Relaxed crystal structures

Y16Si12S (P1), no spin, relaxed in r2SCAN:
{"group": "P1", "cell": {"a": 8.975, "b": 8.881, "c": 8.755, "alpha": 90.15, "beta": 88.02, "gamma": 93.81}, "sites": [["Y", "1a", 0.066, 0.066, 0.066], ["Y", "1a", 0.5111, 0.5418, 0.5613], ["Y", "1a", 0.4132, 0.9055, 0.5329], ["Y", "1a", 0.8881, 0.427, 0.0487], ["Y", "1a", 0.8894, 0.5642, 0.422], ["Y", "1a", 0.4491, 0.0186, 0.9264], ["Y", "1a", 0.4981, 0.4092, 0.9351], ["Y", "1a", 0.0315, 0.9494, 0.4479], ["Y", "1a", 0.2837, 0.3013, 0.323], ["Y", "1a", 0.7504, 0.794, 0.7944], ["Y", "1a", 0.1271, 0.7348, 0.7983], ["Y", "1a", 0.6576, 0.1553, 0.2713], ["Y", "1a", 0.7318, 0.1925, 0.6403], ["Y", "1a", 0.2587, 0.6781, 0.1713], ["Y", "1a", 0.6481, 0.7797, 0.1717], ["Y", "1a", 0.1118, 0.341, 0.6863], ["Si", "1a", 0.3416, -0.0034, 0.2339], ["Si", "1a", 0.8142, 0.4911, 0.7391], ["Si", "1a", 0.2132, 1.0469, 0.7358], ["Si", "1a", 0.589, 0.4664, 0.242], ["Si", "1a", -0.0428, 0.0436, 0.7681], ["Si", "1a", 0.7128, 0.8576, 0.4781], ["Si", "1a", 0.7557, 0.0936, -0.0338], ["Si", "1a", 0.2064, 0.6232, 0.4963], ["Si", "1a", -0.0419, 0.2475, 0.3635], ["Si", "1a", 0.4447, 0.7113, 0.8677], ["Si", "1a", -0.0379, 0.7439, 0.1161], ["Si", "1a", 0.4145, 0.2271, 0.6453], ["S", "1a", 0.191, 0.3847, 0.0145]]}

Y4Si3 (I-43d), relaxed in LDA:
{"group": "I-43d", "cell": {"a": 8.601}, "sites": [["Y", "16c", 0.0676, 0.0676, 0.0676], ["Si", "12a", 0.375, 0, 0.25]]}
